Relaxed surfaces of CaSe (P63/mmc)

Miller indices refer to the conventional cell with roughly a = 4.1 Å, c = 7.2 Å. A slab's termination, or an adsorbate's site, needn't be the most stable one. Unless it was free, the lattice is the bulk crystal's, which may come from another functional.

A (10-10) slab (8 Ca and 8 Se atoms), relaxed in r2SCAN:
16
Lattice="4.131 0 0 0 7.1648 0 0 0 28.1376" pbc="T T F"
Se 0 5.374 7.692
Ca 2.065 3.712 8.77
Ca 2.065 7.035 8.77
Se 0 1.791 9.776
Se 2.065 5.374 11.204
Ca 0 0.006 12.282
Ca 0 3.576 12.282
Se 2.065 1.791 13.443
Se 0 5.374 14.694
Ca 2.065 3.589 15.856
Ca 2.065 7.158 15.856
Se 0 1.791 16.934
Se 2.065 5.374 18.362
Ca 0 0.129 19.368
Ca 0 3.453 19.368
Se 2.065 1.791 20.446

A (11-24) slab (16 Ca and 16 Se atoms), relaxed in r2SCAN:
32
Lattice="7.1551 0 0 0 10.9359 0 0 0 24.4926" pbc="T T F"
Se 0.973 5.233 7.476
Se 6.183 10.701 7.476
Ca 7.049 2.485 7.66
Ca 0.106 7.953 7.66
Ca 3.786 0.608 8.889
Se 4.713 3.481 8.891
Ca 3.369 6.076 8.889
Se 2.442 8.949 8.891
Se 1.256 1.987 10.158
Ca 7.079 4.754 10.201
Se 5.899 7.455 10.158
Ca 0.076 10.222 10.201
Se 4.807 0.366 11.589
Ca 3.575 3.089 11.578
Se 2.348 5.834 11.589
Ca 3.58 8.557 11.578
Ca 0.003 1.618 12.915
Se 5.925 4.341 12.904
Ca 7.152 7.086 12.915
Se 1.23 9.809 12.904
Se 2.321 2.72 14.334
Ca 3.502 5.42 14.292
Se 4.834 8.188 14.334
Ca 3.653 10.888 14.292
Se 6.019 1.225 15.601
Ca 6.947 4.099 15.604
Se 1.136 6.693 15.601
Ca 0.208 9.567 15.604
Ca 3.683 2.222 16.833
Ca 3.472 7.69 16.833
Se 4.55 4.942 17.017
Se 2.605 10.41 17.017

A (10-12) slab (12 Ca and 12 Se atoms), relaxed in r2SCAN:
24
Lattice="4.131 0 0 0 10.1257 0 0 0 28.5209" pbc="T T F"
Se 2.065 0.384 7.587
Ca 0 2.367 7.948
Ca 2.065 7.647 8.122
Se 2.065 4.71 8.247
Se 0 8.008 10.053
Ca 0 5.031 10.387
Ca 2.065 0.077 10.468
Se 0 2.138 10.911
Se 2.065 5.494 12.553
Ca 2.065 2.56 13.017
Ca 0 7.572 13.009
Se 2.065 9.705 13.404
Se 0 2.976 15.117
Ca 2.065 5.109 15.512
Ca 0 10.121 15.503
Se 0 7.187 15.968
Se 2.065 0.417 17.61
Ca 0 2.479 18.053
Ca 2.065 7.65 18.133
Se 2.065 4.673 18.468
Se 0 7.971 20.273
Ca 0 5.034 20.398
Ca 2.065 0.189 20.573
Se 0 2.172 20.933

A (10-11) slab (20 Ca and 20 Se atoms), relaxed in r2SCAN:
40
Lattice="8.2619 0 0 2.0655 8.0083 0 0 0 31.0235" pbc="T T F"
Ca 2.087 7.799 7.975
Se 2.079 5.241 8.88
Se 6.186 5.199 8.874
Ca 4.188 3.14 9.194
Se 2.03 1.149 9.28
Se 6.243 1.09 9.296
Ca 8.217 3.254 9.312
Ca 4.235 6.367 10.66
Ca 8.156 6.402 10.67
Se 4.13 3.702 12.071
Se 8.262 3.746 12.131
Ca 2.047 1.589 12.302
Ca 6.216 1.587 12.323
Se 2.07 7.462 12.535
Se 6.192 7.496 12.576
Ca 2.08 4.819 13.905
Ca 6.183 4.81 13.934
Se 2.065 2.136 15.243
Se 6.196 2.133 15.251
Ca 0.002 0.004 15.49
Ca 4.129 0.013 15.533
Se 4.131 5.89 15.78
Se 8.263 5.892 15.772
Ca 4.117 3.206 17.118
Ca 8.275 3.216 17.09
Se 8.267 0.53 18.447
Se 4.127 0.564 18.489
Ca 4.15 6.436 18.722
Ca 8.242 6.439 18.7
Se 6.196 4.28 18.893
Se 2.066 4.323 18.952
Ca 6.303 1.623 20.353
Ca 1.961 1.659 20.363
Ca 6.241 4.771 21.711
Se 4.166 6.877 21.744
Se 8.216 6.936 21.728
Ca 2.008 4.886 21.83
Se 4.118 2.785 22.143
Se 8.272 2.827 22.15
Ca 4.11 0.227 23.049

A (20-23) slab (32 Ca and 32 Se atoms), relaxed in r2SCAN:
64
Lattice="8.2619 0 0 2.0655 17.9032 0 0 0 26.4737" pbc="T T F"
Ca 2.067 17.564 7.908
Se 6.196 10.545 8.26
Se 2.065 10.627 8.258
Ca 4.182 12.587 8.318
Ca 8.211 12.587 8.318
Se 6.196 14.7 8.324
Se 2.065 14.863 8.33
Ca 6.196 7.941 9.24
Ca 2.066 7.989 9.209
Se 2.027 0.905 9.341
Se 6.237 0.903 9.341
Ca 4.131 2.902 9.624
Ca 8.264 2.996 9.74
Se 2.072 5.134 9.709
Se 6.188 5.108 9.725
Ca 4.246 15.627 10.223
Ca 8.147 15.626 10.221
Se 4.125 8.568 11.115
Se 8.268 8.573 11.117
Ca 2.067 10.787 11.175
Ca 6.195 10.771 11.19
Se 8.263 12.85 11.29
Se 4.129 12.851 11.291
Ca 4.118 5.722 11.829
Ca 8.276 5.751 11.858
Se 2.067 16.488 12.247
Ca 6.216 0.702 12.347
Se 6.197 16.507 12.286
Ca 2.047 0.706 12.355
Se 4.126 2.865 12.554
Se 8.267 2.894 12.618
Ca 2.065 13.637 13.215
Ca 6.197 13.59 13.259
Se 6.191 6.43 13.855
Se 2.07 6.46 13.919
Ca 4.149 8.619 14.119
Ca 8.242 8.623 14.126
Se 2.065 10.72 14.187
Se 6.195 10.74 14.227
Ca 2.078 3.603 14.645
Ca 6.182 3.573 14.615
Se 4.133 14.377 15.183
Se 8.261 14.378 15.183
Ca 6.195 16.441 15.298
Ca 2.067 16.457 15.284
Se 2.071 0.756 15.358
Se 6.19 0.751 15.356
Ca 4.016 11.601 16.251
Ca 8.377 11.602 16.253
Se 8.27 4.217 16.749
Ca 6.194 6.329 16.734
Se 4.125 4.191 16.764
Ca 2.065 6.422 16.849
Se 4.169 8.42 17.132
Se 8.221 8.421 17.133
Ca 8.262 1.384 17.234
Ca 4.13 1.336 17.264
Se 6.197 12.365 18.144
Se 2.066 12.528 18.149
Ca 4.08 14.641 18.155
Ca 8.313 14.641 18.155
Se 6.196 16.601 18.216
Se 2.066 16.683 18.214
Ca 6.195 9.664 18.566

A (20-21) slab (28 Ca and 28 Se atoms), relaxed in r2SCAN:
56
Lattice="8.2619 0 0 2.0655 14.7694 0 0 0 27.1685" pbc="T T F"
Se 2.073 5.394 7.787
Se 6.189 5.395 7.785
Ca 2.061 14.645 7.982
Ca 4.132 3.414 8.405
Ca 8.261 3.545 8.509
Se 2.022 1.444 9.005
Se 6.24 1.448 9.014
Ca 4.131 6.717 9.244
Ca 8.263 6.767 9.233
Se 6.198 12.339 9.494
Se 2.065 12.373 9.49
Ca 4.183 10.489 10.259
Ca 8.21 10.495 10.27
Se 2.067 8.439 10.668
Se 6.195 8.39 10.699
Ca 4.23 13.896 10.943
Ca 8.164 13.899 10.949
Se 4.13 4.558 11.197
Se 8.263 4.617 11.231
Ca 2.044 2.568 11.835
Ca 6.217 2.578 11.856
Se 8.261 0.554 12.544
Se 4.13 0.592 12.574
Ca 2.077 6.066 12.682
Ca 6.186 6.052 12.712
Se 4.131 11.57 12.956
Se 8.261 11.573 12.961
Ca 2.063 9.565 13.571
Ca 6.199 9.556 13.597
Se 8.262 7.548 14.208
Se 4.131 7.552 14.213
Ca 2.076 13.069 14.456
Ca 6.185 13.055 14.487
Se 2.066 3.759 14.595
Se 6.197 3.798 14.624
Ca 4.152 1.783 15.333
Ca 8.242 1.774 15.312
Se 8.261 14.504 15.938
Se 4.132 14.563 15.971
Ca 4.032 5.225 16.225
Ca 8.36 5.222 16.219
Se 2.067 10.731 16.469
Se 6.194 10.683 16.5
Ca 4.079 8.632 16.91
Ca 8.313 8.626 16.898
Se 6.197 6.748 17.678
Se 2.064 6.783 17.675
Ca 4.131 12.404 17.925
Ca 8.261 12.354 17.935
Se 4.175 2.907 18.164
Se 8.219 2.903 18.154
Ca 6.198 0.807 18.659
Ca 2.064 0.938 18.763
Ca 6.201 4.476 19.187
Se 2.073 13.726 19.383
Se 6.189 13.727 19.381
